Crystal record: SrInAlSe4 (P4/nbm)

This crystal was modelled from SrGaAlSe4 (P4/nbm; itself a constructed crystal) by replacing Ga by In.

How was it computed?
VASP relaxed the cell in HSE06, with PBE PAW potentials (Al, Se, Sr_sv, In_d), a 450 eV cutoff, Gaussian smearing of 0.1 eV, 25% exact exchange screened at 0.2 1/Å, and energies, forces and stresses corrected to twice the k-points along each axis by r2SCAN's change. A copy was also relaxed with r2SCAN (VASP), the machine-learned potential MACE-MPA-0 and PBEsol (Quantum ESPRESSO).

Computing times, on virtual CPUs of a shared Intel Xeon server
Method | k-points | One run
HSE06 (VASP) | 2×2×3 | not given
PBEsol (Quantum ESPRESSO) | 5×5×6 | 4.1 min on 8 CPUs
r2SCAN (VASP) | 5×5×6 | not given
MACE-MPA-0 | n/a | under 1 s on 1 CPU
One run is the wall time to compute the 14-atom cell from scratch, at fixed geometry with those k-points, plus any analysis of its bands, orbitals and charges, which differs between methods. Semilocal runs correct the energies, forces and stresses of HSE06 (VASP) for a coarse k-mesh, and a single run's time leaves them out.

The HSE06 k-mesh is coarse, which can put its gap about 0.05 eV off.

Where are the atoms?
Tetragonal, P4/nbm (No. 125, origin choice 1), with a = 7.854 Å, c = 6.572 Å
Al 2c (0, 1/2, 0)
In 2d (0, 1/2, 1/2)
Se 8m (0.170, 0.330, 0.227)
Sr 2a (0, 0, 0)

Sr has 8 Se at 3.28 Å; Al has 4 Se at 2.41 Å; In has 4 Se at 2.60 Å.

What does the calculation predict?
Band gap (eV): HSE06 gives 2.50, r2SCAN gives 2.01
Formation energy (eV/atom): HSE06 gives −1.303, r2SCAN gives −1.345, MACE-MPA-0 gives −1.145, PBEsol gives −1.119
Volume per atom (Å³): HSE06 gives 28.95, r2SCAN gives 29.01, MACE-MPA-0 gives 29.75, PBEsol gives 27.74
Bulk modulus (GPa): MACE-MPA-0 gives 28
Harmonic-mean electron mass (m_e): r2SCAN gives 0.285
Harmonic-mean hole mass (m_e): r2SCAN gives 0.84

In HSE06 the gap is indirect.

What is known of its stability?
At 0 K, MACE-MPA-0 finds no imaginary vibration in a supercell of 28 atoms.